Relaxed surfaces of PdS2 (P-1)

Miller indices refer to the conventional cell with roughly a = 5.5 Å, b = 5.5 Å, c = 8.1 Å, alpha = 81.4°, beta = 98.6°, gamma = 90.0°. A slab's termination, or an adsorbate's site, needn't be the most stable one. Unless it was free, the lattice is the bulk crystal's, which may come from another functional.

A (001) slab (8 Pd and 16 S atoms), relaxed in r2SCAN+rVV10 with the first 12 atoms held:
24
Lattice="5.51 0 0 -0.0248 5.4976 0 0 0 27.2341" pbc="T T F"
S 4.98 0.24 11.034
S 3.379 2.98 11.067
Pd 2.801 0.837 11.678
Pd 0.034 3.585 11.678
S 0.622 1.433 12.323
S 2.199 4.191 12.289
S 3.137 2.603 14.911
S 0.346 4.201 14.951
Pd 0.976 2.032 15.564
Pd 3.718 4.781 15.564
S 4.324 1.46 16.217
S 1.58 5.36 16.177
S 1.272 0.234 7.145
S 4.023 1.81 7.149
Pd 1.878 2.396 7.793
Pd 4.613 5.152 7.814
S 5.244 2.97 8.392
S 2.45 4.581 8.428
S 1.375 2.662 18.798
S 5.271 5.408 18.853
Pd 1.969 0.515 19.435
Pd 4.7 3.256 19.427
S 4.122 1.119 20.095
S 2.532 3.866 20.068
